Relaxed structures from a DFT study of the intrinsic stacking fault on (111) in a random zinc-blende Ga0.5In0.5As alloy

They can include metastable forms and reference structures, such as a clean host or a free molecule. Learned potentials proposed many of the starting structures, and made any amorphous part.

The alloy (72 As, 36 Ga and 36 In atoms), relaxed in r2SCAN:
144
Lattice="12.4924 -7.2125 0 0 14.425 0 -2.0821 1.2021 20.4272" pbc="T T T"
Ga 12.441 -4.767 0.428
In 6.245 -1.242 0.448
In 4.095 2.382 0.413
In 8.405 2.417 0.441
Ga 10.425 6.001 0.407
Ga -0.016 9.652 0.355
Ga 2.012 13.207 0.384
In 8.4 -4.822 0.486
Ga 10.462 -1.187 0.48
In 2.043 6.015 0.47
Ga 6.264 6.004 0.472
In 4.146 9.607 0.456
As -0.052 2.605 2.927
As 6.123 6.042 2.947
As 10.37 5.988 2.87
As 0.035 9.491 2.855
As 2.1 13.194 2.853
As 10.452 -1.167 3.008
As 3.996 2.444 3.045
As 8.374 -4.68 3.117
As 6.356 -1.3 3.083
As 8.288 2.214 3.052
As 2.092 6.055 3.118
As 4.339 9.563 3.084
In -0.004 0.082 3.729
Ga 10.405 -3.495 3.832
In 10.414 3.535 3.811
Ga 2.009 3.677 3.811
Ga 0.023 7.216 3.817
In 2.132 10.762 3.832
Ga 6.31 -3.616 3.936
Ga 8.36 -0.105 3.878
In 4.197 -0.036 3.892
In 6.207 3.577 3.878
Ga 4.166 7.233 3.875
In 8.273 7.223 3.874
As 10.292 -3.497 6.298
As 2.072 3.619 6.257
As 0.121 7.383 6.299
As 8.251 -0.107 6.37
As -0.012 0.052 6.355
As 10.304 3.674 6.422
As 4.206 7.317 6.358
As 6.279 10.784 6.421
As 4.292 -0.118 6.521
As 6.337 3.466 6.5
As 8.154 7.109 6.507
As 2.225 10.816 6.463
Ga 8.276 -2.421 7.237
In 4.2 4.816 7.21
In -0.021 4.899 7.183
Ga 2.183 8.469 7.193
In 10.305 8.455 7.216
In 0.017 12.024 7.23
Ga 6.294 1.11 7.297
In 2.152 1.206 7.27
In 10.368 1.191 7.252
Ga 8.279 4.757 7.29
Ga 6.212 8.449 7.262
Ga 4.268 11.953 7.288
As 8.322 4.647 9.746
As 2.239 8.484 9.679
As 10.26 -5.919 9.834
As 4.307 -2.466 9.766
As 8.314 -2.42 9.751
As 6.267 1.125 9.8
As 4.162 4.687 9.821
As -0.116 4.91 9.809
As 6.231 8.507 9.752
As 0.003 12.057 9.82
As 10.295 1.129 9.882
As 2.206 1.293 9.888
Ga 6.292 -1.248 10.592
Ga 10.321 -1.224 10.587
Ga 8.27 2.341 10.627
In 6.262 6.013 10.646
In 0.024 9.573 10.623
Ga 4.22 9.65 10.643
Ga 8.241 9.663 10.625
In 2.17 -1.209 10.67
In -0.029 2.433 10.694
Ga 4.275 2.386 10.65
In 2.089 6.046 10.66
In 10.348 6.031 10.692
As 10.423 -1.239 13.03
As 6.226 -1.354 13.071
As 4.322 2.472 13.125
As 8.241 2.478 13.099
As 8.179 9.533 13.122
As 4.151 9.64 13.173
As 0.089 9.677 13.238
As 0.012 2.27 13.304
As 6.264 6.045 13.283
As 2.212 6.083 13.272
As 10.373 6.149 13.315
As 1.977 13.156 13.285
In 10.329 -3.661 14.036
In 4.161 0 14.009
In 8.309 -0.016 13.971
Ga 6.29 3.675 14.023
Ga 4.227 7.282 13.998
Ga 2.094 10.814 14.05
Ga 6.231 10.773 13.976
In 2.138 3.588 14.096
In 10.394 3.643 14.086
In -0.005 7.21 14.09
Ga 8.289 7.227 14.06
Ga -0.014 14.374 14.116
As 4.156 7.259 16.439
As 6.382 -3.511 16.471
As 6.381 3.673 16.508
As 8.361 7.119 16.527
As 1.96 10.862 16.516
As 8.441 -0.042 16.608
As 4.077 0.143 16.623
As 0.062 14.347 16.591
As 10.37 -3.529 16.66
As 1.945 3.553 16.726
As 10.416 3.563 16.722
As -0.155 7.133 16.713
In 4.159 -2.374 17.343
In 6.314 1.221 17.443
In 4.171 4.821 17.421
Ga 8.389 4.812 17.424
In 2.026 8.403 17.418
In 6.274 8.439 17.434
Ga -0.036 12.015 17.445
In 10.43 -6.017 17.5
Ga 8.371 -2.348 17.46
Ga 2.007 1.181 17.462
Ga 10.373 1.193 17.52
Ga -0.093 4.788 17.484
As 1.962 1.103 19.94
As 8.434 4.899 19.934
As 8.414 -2.316 19.97
As 10.316 1.289 20.001
As -0.149 4.761 19.951
As 2.178 8.332 20.036
As 4.195 11.961 19.952
As -0.092 12.061 19.953
As 10.369 -5.971 20.145
As 6.361 1.136 20.057
As 4.171 4.894 20.059
As 6.265 8.299 20.082

The alloy (72 As, 36 Ga and 36 In atoms), relaxed in r2SCAN:
144
Lattice="12.4924 -7.2125 0 0 14.425 0 0 -2.4042 20.4271" pbc="T T T"
Ga 0.014 9.636 0.333
Ga 2.054 -1.185 0.436
In 6.16 -1.209 0.438
In 10.465 -1.231 0.411
Ga 8.356 2.418 0.449
Ga 2.059 6.029 0.42
Ga 4.073 9.624 0.414
In 8.361 -4.838 0.472
Ga 0.029 2.447 0.466
In 4.127 2.406 0.458
In 6.249 6.001 0.48
In 10.452 5.973 0.463
As 12.448 2.405 2.813
As 2.046 -1.012 2.932
As 8.214 2.449 2.929
As 2.107 5.878 2.9
As 4.159 9.609 2.879
As 10.363 -1.411 3.028
As 0.026 2.455 3
As 8.45 -4.905 3.1
As 6.076 -1.148 3.064
As 4.174 2.451 3.112
As 6.427 5.959 3.102
As 10.445 6.128 3.1
Ga 12.482 -7.102 3.796
In 12.473 -0.051 3.779
Ga 4.09 0.078 3.826
Ga 2.1 3.6 3.829
In 4.214 7.164 3.832
In 2.055 10.904 3.756
Ga 10.443 -3.708 3.905
In 6.279 -3.636 3.887
In 8.3 -0.02 3.86
Ga 6.253 3.624 3.876
In 10.361 3.617 3.873
Ga 8.4 7.199 3.946
As 12.369 -7.102 6.273
As 4.148 0.018 6.269
As 2.204 3.768 6.307
As 10.335 -3.709 6.388
As 12.378 0.076 6.398
As 6.29 3.705 6.36
As 8.364 7.178 6.428
As 2.058 10.869 6.373
As 6.378 -3.725 6.517
As 8.424 -0.139 6.486
As 10.236 3.5 6.506
As 4.31 7.21 6.463
Ga 10.362 -6.028 7.24
In 12.455 -2.403 7.245
In 6.287 1.204 7.21
In 2.048 1.287 7.19
Ga 4.267 4.862 7.191
In 12.377 4.859 7.218
In 2.095 8.41 7.225
Ga 8.374 -2.49 7.298
In 4.236 -2.404 7.261
Ga 10.359 1.15 7.294
Ga 8.295 4.842 7.261
Ga 6.352 8.348 7.292
As 10.398 1.042 9.75
As 4.318 4.882 9.676
As 10.396 -6.024 9.755
As 8.349 -2.473 9.799
As 6.247 1.077 9.821
As 1.956 1.306 9.815
As 8.313 4.904 9.753
As 12.335 4.906 9.835
As 6.392 8.355 9.77
As 2.085 8.452 9.815
As 12.382 -2.47 9.875
As 4.287 -2.314 9.878
Ga 8.377 -4.845 10.591
Ga 12.395 -4.82 10.592
Ga 10.358 -1.267 10.629
In 4.172 2.439 10.643
In 2.107 5.972 10.63
Ga 6.299 6.042 10.643
Ga 10.32 6.059 10.638
In 2.054 -1.176 10.684
Ga 6.352 -1.226 10.653
In 8.34 2.413 10.651
In 12.43 2.425 10.681
In 4.254 9.61 10.666
As 0.003 2.375 13.036
As 8.318 -4.953 13.072
As 6.402 -1.15 13.127
As 10.337 -1.138 13.101
As 10.264 5.922 13.137
As 6.232 6.025 13.173
As 2.176 6.068 13.246
As 2.103 -1.352 13.291
As 8.344 2.441 13.288
As 4.297 2.464 13.253
As 12.463 2.533 13.303
As 4.069 9.542 13.282
In 12.43 -7.269 14.017
In 6.249 -3.62 14.031
In 10.39 -3.62 14.022
Ga 8.377 0.062 13.987
Ga 6.294 3.669 14.012
Ga 8.304 7.176 13.962
In 4.218 -0.023 14.09
In 12.483 0.036 14.102
In 2.088 3.594 14.07
Ga 10.383 3.605 14.061
Ga 4.182 7.205 14.055
Ga 2.076 10.754 14.106
As 8.443 7.332 16.446
As 8.466 0.057 16.456
As 10.466 3.485 16.529
As 6.209 3.646 16.461
As 4.046 7.258 16.524
As 12.487 -7.13 16.639
As 2.154 10.732 16.577
As 10.517 -3.64 16.673
As 6.155 -3.48 16.651
As 4.021 -0.048 16.72
As 1.945 3.519 16.688
As 0.018 7.176 16.743
In 8.369 4.841 17.327
Ga 10.466 -5.997 17.418
In 6.271 1.183 17.393
Ga 10.447 1.166 17.431
In 6.226 8.432 17.417
Ga 4.079 -2.416 17.451
In 8.369 -2.353 17.473
Ga 2.005 1.2 17.515
Ga 0.012 4.797 17.523
In 4.084 4.814 17.463
Ga 2.065 8.418 17.476
In 0.042 12.02 17.47
As 10.506 -6.09 19.904
As 4.01 -2.452 19.926
As 10.416 1.089 19.945
As 8.348 4.777 19.939
As 6.344 1.132 20.021
As 1.987 1.292 20.003
As 0.106 4.88 20.001
As 6.14 8.314 20.048
As 2.056 8.461 20.002
As 0.096 -2.322 20.105
As 8.319 -2.312 20.094
As 4.063 4.852 20.102

The alloy (72 As, 36 Ga and 36 In atoms), relaxed in r2SCAN:
144
Lattice="12.4924 -7.2125 0 0 14.425 0 2.0821 1.2021 20.428" pbc="T T T"
In 0.038 9.623 0.349
In 12.521 -4.811 0.436
In 10.432 -1.261 0.444
Ga 6.15 -1.197 0.41
Ga 4.115 2.426 0.424
Ga 10.407 5.982 0.425
Ga 4.135 9.651 0.443
Ga 2.11 13.212 0.392
In 8.28 2.423 0.46
Ga 2.115 6.035 0.476
In 6.219 6.033 0.517
In 8.333 9.609 0.466
As 6.241 -1.212 2.876
As 4.11 2.597 2.925
As 10.278 6.027 2.913
As 4.185 9.496 2.92
As 2.052 13.205 2.857
As 12.435 2.206 2.982
As 2.108 6.049 3.005
As 12.521 -4.678 3.08
As 10.529 -1.314 3.079
As 8.175 2.463 3.08
As 8.515 9.562 3.092
As 6.258 6.064 3.154
In 4.146 0.09 3.766
Ga 2.063 3.712 3.81
Ga 6.169 3.678 3.819
Ga 4.174 7.212 3.837
In 12.428 7.222 3.833
In 2.048 10.751 3.802
In 6.304 10.771 3.835
Ga 10.481 -3.621 3.95
Ga 12.516 -0.097 3.872
In 8.367 -0.035 3.875
In 10.394 3.582 3.887
Ga 8.342 7.23 3.883
As 6.228 3.616 6.264
As 1.956 3.711 6.282
As 4.279 7.374 6.314
As 10.445 -3.642 6.429
As 12.414 -0.099 6.365
As 4.144 0.053 6.381
As 8.377 7.316 6.365
As 1.96 10.885 6.415
As 8.462 -0.121 6.509
As 10.511 3.468 6.505
As 12.313 7.107 6.478
As 6.395 10.814 6.464
Ga 12.441 -2.417 7.232
In 1.959 1.243 7.215
In 8.364 4.81 7.201
In 4.131 4.889 7.188
Ga 6.346 8.465 7.191
In 4.175 12.013 7.217
Ga 8.434 -2.47 7.291
Ga 10.458 1.111 7.297
In 6.323 1.199 7.267
Ga 12.443 4.766 7.299
In 2.036 8.406 7.258
Ga 10.383 8.447 7.265
As 12.474 -2.417 9.749
As 6.396 8.482 9.676
As 8.471 -2.467 9.768
As 10.431 1.127 9.8
As 1.917 1.29 9.832
As 8.327 4.677 9.812
As 12.482 4.655 9.756
As 4.038 4.907 9.814
As 10.398 8.506 9.755
As 4.163 12.052 9.808
As 6.369 1.288 9.883
As 1.964 8.342 9.888
Ga 12.404 -4.754 10.638
Ga 10.455 -1.243 10.593
Ga 12.436 2.346 10.631
Ga 1.984 5.988 10.596
In 6.257 6.039 10.643
In 4.186 9.576 10.63
Ga 8.381 9.643 10.633
In 6.33 -1.214 10.661
In 4.128 2.424 10.677
Ga 8.438 2.378 10.651
In 10.415 6.013 10.651
In 2.026 13.24 10.696
As 2.088 5.974 13.039
As 12.354 -4.877 13.138
As 10.396 -1.346 13.072
As 8.495 2.459 13.125
As 12.419 2.488 13.105
As 8.319 9.631 13.161
As 4.262 9.682 13.246
As 6.149 -1.275 13.276
As 4.181 2.259 13.284
As 10.426 6.048 13.289
As 6.395 6.07 13.253
As 2.065 13.36 13.32
Ga 10.379 -3.645 13.965
In 8.323 -0.011 14.022
In 12.471 -0.002 13.99
Ga 10.457 3.673 14.017
In 4.181 7.2 14.047
Ga 12.463 7.228 14.033
Ga 8.386 7.283 14.019
Ga 6.278 10.812 14.044
Ga 4.172 -0.05 14.125
In 2.03 3.552 14.056
In 6.303 3.575 14.07
In 2.077 10.86 14.117
As 10.507 -3.499 16.452
As 10.537 3.667 16.497
As 12.534 7.111 16.489
As 8.301 7.264 16.472
As 6.154 10.862 16.508
As 4.261 -0.069 16.604
As 12.596 -0.026 16.629
As 8.226 0.13 16.641
As 6.105 3.542 16.695
As 2.088 3.685 16.688
As 4.044 7.119 16.661
As 2.105 10.78 16.762
In 8.308 -2.366 17.445
Ga 12.527 -2.374 17.371
In 8.316 4.801 17.4
Ga 12.533 4.814 17.407
In 10.459 8.443 17.378
Ga 4.182 12.022 17.445
In 2.109 1.168 17.473
Ga 6.19 1.209 17.519
In 10.446 1.227 17.468
Ga 4.131 4.815 17.518
Ga 2.101 8.371 17.487
In 6.166 8.425 17.457
As 12.488 -2.449 19.832
As 12.467 4.895 19.906
As 6.197 1.242 20.031
As 8.19 4.782 20.028
As 4.254 4.893 20.006
As 2.186 8.333 19.952
As 10.492 8.346 20.008
As 4.287 12.096 19.951
As 8.224 -2.367 20.092
As 10.299 1.13 20.085
As 6.16 8.515 20.094
As 2.093 15.494 20.107

The alloy (72 As, 36 Ga and 36 In atoms), relaxed in r2SCAN:
144
Lattice="12.4924 -7.2125 0 0 14.425 0 0 -2.4042 20.4253" pbc="T T T"
Ga 4.083 -2.37 0.405
In 8.357 -2.404 0.405
In 10.48 1.284 0.355
Ga 0.022 4.74 0.416
In 4.119 4.781 0.425
Ga 8.363 4.86 0.444
Ga 2.056 8.439 0.38
Ga 0.017 12.034 0.394
In 10.447 -6.012 0.455
Ga 2.06 1.163 0.459
In 6.174 1.245 0.462
In 6.231 8.425 0.455
As 4.227 -2.245 2.886
As 0.008 4.619 2.941
As 8.19 4.888 2.945
As 12.435 4.963 2.888
As 2.106 8.434 2.855
As 8.505 -2.483 3.02
As 2.048 1.206 2.976
As 10.405 1.254 2.96
As 10.388 -6.026 3.093
As 6.148 1.284 3.102
As 4.127 4.663 3.052
As 6.378 8.355 3.063
Ga 12.468 -7.153 3.781
Ga 4.107 0.065 3.777
Ga 2.081 3.55 3.826
In 0.001 7.141 3.776
In 2.082 10.917 3.756
Ga 10.452 -3.692 3.89
In 6.304 -3.59 3.884
In 8.325 -0.02 3.879
Ga 6.219 3.646 3.863
In 10.34 3.686 3.878
In 4.196 7.162 3.853
Ga 8.364 7.185 3.894
As 4.158 0 6.239
As 12.359 -7.139 6.27
As 2.2 3.731 6.315
As 10.329 -3.709 6.385
As 12.375 0.041 6.402
As 6.284 3.73 6.36
As 8.356 7.168 6.398
As 2.066 10.858 6.383
As 6.384 -3.71 6.522
As 8.425 -0.144 6.507
As 10.225 3.517 6.514
As 4.303 7.199 6.486
Ga 10.356 -6.039 7.219
In 2.048 1.245 7.182
In 6.28 1.214 7.189
In 12.383 4.837 7.242
Ga 4.252 4.85 7.208
In 2.082 8.394 7.228
Ga 8.378 -2.49 7.319
In 4.236 -2.405 7.274
In 12.458 -2.432 7.262
Ga 10.366 1.15 7.281
Ga 8.288 4.852 7.276
Ga 6.353 8.349 7.275
As 10.391 -6.03 9.739
As 10.404 1.043 9.741
As 4.31 4.873 9.693
As 8.353 -2.478 9.816
As 6.243 1.076 9.804
As 1.958 1.286 9.809
As 8.306 4.905 9.76
As 2.079 8.439 9.819
As 6.396 8.353 9.757
As 12.381 -2.482 9.889
As 4.289 -2.315 9.889
As 12.335 4.893 9.857
Ga 8.376 -4.853 10.597
Ga 12.396 -4.837 10.583
Ga 10.362 -1.263 10.631
In 4.169 2.426 10.649
In 8.338 2.407 10.636
Ga 6.294 6.046 10.643
Ga 10.316 6.062 10.634
In 4.252 9.602 10.65
In 2.054 -1.185 10.704
Ga 6.356 -1.22 10.653
In 12.431 2.412 10.704
In 2.101 5.965 10.65
As 0.006 2.365 13.027
As 8.315 -4.952 13.079
As 6.411 -1.134 13.127
As 10.341 -1.123 13.104
As 10.259 5.937 13.131
As 6.23 6.037 13.172
As 2.106 -1.349 13.312
As 8.345 2.448 13.272
As 4.3 2.462 13.259
As 12.466 2.53 13.326
As 2.167 6.065 13.269
As 4.065 9.541 13.264
In 12.426 -7.271 14.027
In 6.235 -3.61 14.008
In 10.397 -3.614 13.995
Ga 8.385 0.077 13.998
Ga 10.379 3.622 14.037
Ga 6.301 3.678 13.996
Ga 8.3 7.178 13.981
In 4.227 -0.025 14.107
In 12.479 0.034 14.145
In 2.086 3.58 14.078
Ga 4.178 7.211 14.054
Ga 2.086 10.752 14.117
As 6.223 3.656 16.44
As 8.481 0.073 16.472
As 10.459 3.512 16.496
As 4.044 7.261 16.52
As 8.437 7.324 16.478
As 12.474 -7.145 16.649
As 10.523 -3.638 16.639
As 6.136 -3.473 16.625
As 2.172 10.719 16.591
As 4.044 -0.057 16.743
As 1.945 3.483 16.699
As 0.006 7.161 16.796
Ga 10.463 -5.973 17.41
In 8.362 -2.368 17.41
In 6.284 1.207 17.39
Ga 10.454 1.227 17.435
In 4.085 4.807 17.413
In 8.371 4.831 17.365
In 6.215 8.454 17.406
In 0.05 11.997 17.448
Ga 4.085 -2.416 17.492
Ga 2.009 1.153 17.515
Ga 0.013 4.759 17.54
Ga 2.061 8.402 17.489
As 10.505 -5.975 19.883
As 10.425 1.381 19.933
As 4.035 -2.441 19.977
As 8.322 -2.342 20.006
As 1.986 1.078 19.989
As 6.366 1.308 20.008
As 0.107 4.713 20.011
As 8.334 4.747 19.986
As 4.051 4.864 20.029
As 2.057 8.409 20.002
As 6.118 8.498 20.029
As 0.105 11.955 20.071

The alloy (72 As, 36 Ga and 36 In atoms), relaxed in r2SCAN:
144
Lattice="12.4924 -7.2125 0 0 14.425 0 2.0821 1.2021 20.4245" pbc="T T T"
Ga 12.519 4.788 0.333
In 8.36 -2.401 0.412
Ga 12.504 -2.433 0.408
Ga 2.051 1.186 0.418
In 6.192 1.244 0.418
In 10.51 1.263 0.392
Ga 2.05 8.395 0.435
In 10.437 8.425 0.446
Ga 4.074 12.02 0.392
In 4.105 4.81 0.48
Ga 8.374 4.859 0.462
In 6.209 8.411 0.473
As 12.475 4.824 2.798
As 12.465 -2.434 2.937
As 2.032 1.367 2.902
As 4.183 12.035 2.866
As 8.462 -2.471 3.032
As 10.586 1.139 3.008
As 6.311 1.356 3.04
As 8.256 4.892 2.972
As 2.09 8.236 2.95
As 4.12 4.809 3.125
As 6.211 8.267 3.088
As 10.255 8.502 3.074
Ga 12.531 -0.104 3.83
In 4.146 0.086 3.799
Ga 2.016 3.67 3.798
Ga 6.231 3.692 3.804
In 12.433 7.241 3.828
In 2.054 10.758 3.758
Ga 10.457 -3.602 3.892
In 8.413 -0.004 3.896
In 10.413 3.604 3.852
Ga 4.155 7.174 3.865
Ga 8.292 7.223 3.882
In 6.284 10.772 3.861
As 12.408 -0.119 6.343
As 6.267 3.636 6.261
As 1.922 3.684 6.281
As 4.275 7.358 6.344
As 10.445 -3.633 6.396
As 4.139 0.043 6.418
As 8.356 7.319 6.374
As 1.954 10.874 6.386
As 8.474 -0.108 6.53
As 10.513 3.47 6.485
As 12.311 7.102 6.478
As 6.389 10.812 6.493
Ga 12.43 -2.424 7.239
In 1.952 1.23 7.243
In 8.386 4.821 7.23
In 4.124 4.858 7.169
In 2.023 8.396 7.246
Ga 6.336 8.463 7.221
Ga 10.377 8.454 7.24
In 4.16 11.997 7.234
Ga 8.44 -2.467 7.287
Ga 10.471 1.116 7.298
In 6.327 1.213 7.26
Ga 12.446 4.759 7.286
As 12.486 4.65 9.743
As 6.395 8.481 9.701
As 10.395 8.514 9.737
As 8.478 -2.465 9.764
As 12.471 -2.418 9.751
As 10.439 1.131 9.802
As 8.337 4.682 9.832
As 4.038 4.89 9.8
As 4.159 12.043 9.823
As 1.921 1.29 9.858
As 6.374 1.294 9.88
As 1.963 8.341 9.877
Ga 12.396 -4.757 10.635
In 6.332 -1.213 10.648
Ga 10.456 -1.241 10.598
Ga 12.44 2.345 10.632
Ga 1.988 5.985 10.578
In 6.248 6.029 10.645
In 10.43 6.025 10.642
In 4.178 9.568 10.646
Ga 8.384 9.649 10.639
In 4.138 2.42 10.703
Ga 8.441 2.379 10.657
In 2.02 13.234 10.704
As 2.088 5.968 13.02
As 12.339 -4.886 13.133
As 10.393 -1.346 13.08
As 8.489 2.462 13.132
As 12.416 2.482 13.103
As 8.316 9.639 13.168
As 6.145 -1.279 13.264
As 4.189 2.252 13.313
As 6.383 6.061 13.257
As 10.427 6.054 13.277
As 4.246 9.668 13.263
As 2.053 13.349 13.327
Ga 10.383 -3.642 13.982
In 8.316 -0.009 14.021
In 12.48 -0.01 13.986
In 2.017 3.546 14.026
Ga 10.46 3.682 13.999
Ga 12.459 7.226 14.047
Ga 8.38 7.283 13.996
Ga 6.262 10.813 14.042
Ga 4.166 -0.071 14.125
In 6.309 3.577 14.115
In 4.169 7.184 14.065
In 2.065 10.852 14.133
As 8.304 7.27 16.441
As 10.527 -3.492 16.478
As 10.55 3.686 16.474
As 12.539 7.119 16.506
As 6.137 10.871 16.507
As 4.255 -0.104 16.602
As 12.615 -0.027 16.627
As 8.227 0.136 16.638
As 2.071 3.681 16.65
As 4.031 7.097 16.682
As 6.128 3.55 16.754
As 2.086 10.774 16.781
In 8.307 -2.368 17.409
Ga 12.552 -2.359 17.407
In 2.13 1.183 17.449
In 10.46 1.242 17.408
In 8.359 4.829 17.409
Ga 12.528 4.825 17.433
In 6.162 8.421 17.405
In 10.449 8.441 17.374
Ga 6.17 1.186 17.502
Ga 4.096 4.776 17.515
Ga 2.103 8.376 17.515
Ga 4.15 11.99 17.481
As 12.59 -2.359 19.879
As 12.498 4.961 19.93
As 8.21 -2.335 20.032
As 6.116 1.152 19.987
As 10.431 1.264 20.004
As 4.065 4.714 19.989
As 8.434 4.936 20.031
As 2.195 8.326 19.981
As 10.405 8.352 19.998
As 6.122 8.471 20.02
As 4.145 11.971 19.994
As 2.178 1.129 20.071

The alloy (72 As, 36 Ga and 36 In atoms), relaxed in r2SCAN:
144
Lattice="12.4924 -7.2125 0 0 14.425 0 -2.0821 1.2021 20.4255" pbc="T T T"
In 10.447 -5.989 0.436
Ga 2.088 1.178 0.409
In 6.213 1.199 0.401
Ga 0.011 4.792 0.426
Ga 8.385 4.842 0.37
Ga 2.055 8.408 0.403
Ga 0.049 11.992 0.369
Ga 4.107 12.003 0.394
In 8.328 -2.389 0.459
In 10.484 1.242 0.463
In 4.108 4.817 0.464
In 6.187 8.446 0.484
As 8.332 4.844 2.83
As 0.032 12.014 2.847
As 4.282 -2.461 2.88
As 2.17 1.355 2.884
As 2.04 8.282 2.902
As 6.405 1.124 3.018
As -0.041 4.811 2.96
As 10.355 -5.827 3.06
As 8.307 -2.431 3.099
As 10.424 1.023 3.103
As 4.073 4.888 3.103
As 6.089 8.488 3.105
In 0.032 0.08 3.756
In 10.401 3.568 3.804
Ga 2.027 3.67 3.762
Ga 0.038 7.16 3.818
In 2.143 10.757 3.802
Ga 6.247 -3.598 3.882
Ga 10.388 -3.511 3.854
Ga 8.344 -0.095 3.904
In 4.221 -0.022 3.862
In 6.264 3.594 3.862
In 8.257 7.239 3.899
Ga 4.085 7.254 3.864
As 2.07 3.603 6.227
As 10.277 -3.503 6.324
As 0.145 7.342 6.31
As 8.235 -0.101 6.395
As -0.006 0.035 6.385
As 10.285 3.676 6.423
As 4.172 7.329 6.359
As 2.233 10.799 6.446
As 6.257 10.799 6.391
As 4.298 -0.117 6.504
As 6.352 3.471 6.495
As 8.139 7.108 6.532
Ga 8.256 -2.421 7.24
In 10.381 1.181 7.23
In 4.194 4.813 7.179
In -0.016 4.865 7.201
In 10.303 8.443 7.23
Ga 2.171 8.464 7.224
Ga 6.19 8.463 7.246
In 0.019 11.998 7.223
Ga 6.285 1.12 7.309
In 2.159 1.199 7.267
Ga 8.275 4.76 7.319
Ga 4.259 11.957 7.285
As 2.226 8.489 9.702
As 6.221 8.517 9.741
As 4.303 -2.462 9.762
As 8.301 -2.423 9.752
As 6.26 1.132 9.808
As 8.316 4.649 9.767
As 4.161 4.685 9.797
As -0.118 4.897 9.822
As 10.253 8.501 9.849
As -0.002 12.045 9.814
As 10.296 1.124 9.867
As 2.206 1.297 9.884
Ga 6.286 -1.243 10.595
Ga 10.314 -1.228 10.577
Ga 8.276 2.336 10.628
In 6.249 6.024 10.638
In 0.01 9.571 10.646
Ga 4.215 9.654 10.644
Ga 8.233 9.663 10.633
In 2.163 -1.209 10.652
In -0.03 2.421 10.707
Ga 4.27 2.392 10.654
In 2.094 6.038 10.654
In 10.352 6.023 10.703
As 10.421 -1.249 13.02
As 6.232 -1.347 13.075
As 4.326 2.473 13.128
As 8.256 2.477 13.1
As 8.181 9.535 13.133
As 4.154 9.639 13.172
As 0.021 2.254 13.317
As 2.223 6.065 13.265
As 6.263 6.055 13.275
As 10.383 6.136 13.328
As 0.087 9.667 13.261
As 1.981 13.149 13.265
In 10.342 -3.667 14.042
In 4.155 -0.003 14.003
In 8.32 -0.014 13.98
Ga 6.3 3.684 13.998
Ga 4.221 7.283 14.005
Ga 2.099 10.816 14.039
Ga 6.225 10.782 13.977
In 2.141 3.578 14.114
In 10.397 3.636 14.128
In 0.003 7.185 14.071
Ga 8.295 7.223 14.056
Ga 0.001 14.355 14.125
As 4.142 7.262 16.449
As 6.365 -3.489 16.472
As 6.387 3.688 16.474
As 8.366 7.115 16.523
As 1.97 10.871 16.501
As 8.454 -0.03 16.619
As 4.062 0.143 16.617
As 0.084 14.322 16.599
As 10.385 -3.534 16.67
As -0.142 7.1 16.691
As 1.948 3.545 16.751
As 10.421 3.558 16.775
In 4.145 -2.361 17.377
Ga 8.376 -2.349 17.428
In 6.302 1.238 17.384
In 4.181 4.813 17.405
Ga 8.377 4.811 17.439
In 1.999 8.421 17.395
In 6.277 8.452 17.387
In 10.455 -6.037 17.467
Ga 2.005 1.178 17.491
Ga 10.42 1.169 17.528
Ga -0.079 4.777 17.523
Ga -0.011 11.995 17.479
As 8.409 -2.335 19.907
As 8.364 4.935 19.937
As 4.059 -2.329 19.993
As 1.965 1.131 19.974
As 6.286 1.247 19.975
As -0.102 4.714 19.998
As 4.261 4.905 20.026
As -1.981 8.34 19.998
As 6.229 8.37 20.012
As 1.964 8.476 20.007
As -0.003 11.98 19.99
As -1.973 15.548 20.093
